Relaxed structures from a DFT study of the aqueous cleavage of the Ge-O bond of Ge(OH)3-OSiH3 (a cluster model of SiGe's oxide) by H2O2 (keeping its O-O bond); 3 further explicit waters

They can include metastable forms and fragments. Learned potentials proposed many of the starting structures.

The reactants' complex (1 Ge, 14 H, 9 O and 1 Si atoms, singlet), relaxed in B3LYP-D4 in a continuum of water:
25
pbc="F F F"
O 1.348 1.217 1.015
Ge -0.362 1.132 0.566
O -0.579 0.232 -0.957
O -1.405 0.457 1.823
O -0.91 2.795 0.369
Si -1.289 3.817 -0.872
O 2 -1.423 1.482
O 2.384 -2.177 0.317
O 1.882 -0.526 -1.83
O -1.475 -2.368 -0.616
O -0.54 -2.162 1.9
H 1.7 0.304 1.169
H 0.3 0.007 -1.358
H -1.17 -0.488 1.995
H -0.199 3.845 -1.879
H -2.547 3.388 -1.531
H -1.466 5.165 -0.285
H 1.075 -1.756 1.67
H 2.197 -1.554 -0.432
H 1.935 -0.997 -2.678
H 2.515 0.206 -1.904
H -1.251 -1.424 -0.796
H -2.439 -2.419 -0.692
H -0.937 -2.395 1.018
H -0.768 -2.879 2.51

The products' complex (1 Ge, 14 H, 9 O and 1 Si atoms, singlet), relaxed in B3LYP-D4 in a continuum of water:
25
pbc="F F F"
O 1.763 0.549 1.939
Ge 2.024 -0.199 0.368
O 3.751 -0.573 0.347
O 1.1 -1.66 0.02
O -0.898 1.058 2.195
Si -1.909 -0.096 2.831
O 2.072 0.683 -2.161
O 1.613 1.104 -0.85
O -1.069 1.651 -0.406
O -1.364 -1.005 -0.943
O -0.041 -0.488 -3.287
H 0.805 0.749 2.099
H 4.013 -1.093 -0.43
H 0.173 -1.462 -0.278
H -1.731 -0.043 4.299
H -1.555 -1.449 2.338
H -3.319 0.197 2.472
H 1.258 0.254 -2.564
H -1.031 1.341 1.249
H -0.135 1.638 -0.715
H -1.479 2.447 -0.776
H -1.495 -0.052 -0.731
H -2.197 -1.456 -0.739
H -0.599 -0.799 -2.537
H 0.25 -1.295 -3.74

An intermediate (1 Ge, 14 H, 9 O and 1 Si atoms, singlet), relaxed in B3LYP-D4 in a continuum of water:
25
pbc="F F F"
O -1.502 0.393 0.789
Ge -0.636 -0.408 -0.59
O -1.424 -0.566 -2.203
O 1.137 -0.798 -0.45
O -1.164 -2.101 -0.064
Si -1.977 -3.315 -0.796
O 0.848 1.451 -2.141
O -0.056 1.44 -1.013
O -0.499 2.127 2.622
O 2.929 0.684 0.946
O 1.239 2.611 0.792
H -2.029 -0.28 1.248
H -1.299 0.235 -2.735
H 1.257 -1.752 -0.321
H -3.365 -2.923 -1.163
H -2.055 -4.453 0.157
H -1.291 -3.79 -2.028
H 1.576 0.87 -1.844
H 0.672 2.178 0.022
H -0.913 1.444 2.031
H -0.155 1.636 3.384
H 2.341 0.077 0.425
H 3.729 0.797 0.41
H 2.002 1.938 0.912
H 0.635 2.505 1.611

An intermediate (1 Ge, 14 H, 9 O and 1 Si atoms, singlet), relaxed in B3LYP-D4 in a continuum of water:
25
pbc="F F F"
O 1.819 -0.18 -0.166
Ge 0.447 -1.343 -0.362
O 0.883 -2.032 -1.995
O 0.579 -2.868 0.572
O -0.194 -0.643 1.486
Si -0.438 -1.525 2.902
O -1.177 -0.589 -0.81
O -1.377 -0.53 -2.242
O -0.608 1.984 -2.693
O -0.809 1.831 1.548
O 0.922 2.381 -0.453
H 2.442 -0.309 -0.9
H 0.26 -1.662 -2.646
H 0.759 -3.615 -0.02
H -1.446 -2.581 2.686
H -0.948 -0.536 3.881
H 0.841 -2.09 3.376
H -1.355 2.601 -2.661
H -1.118 0.418 -2.443
H -0.049 2.216 -1.911
H 1.361 1.5 -0.343
H -1.72 1.974 1.246
H -0.23 2.194 0.83
H -0.466 0.353 1.506
H 1.622 3.049 -0.387
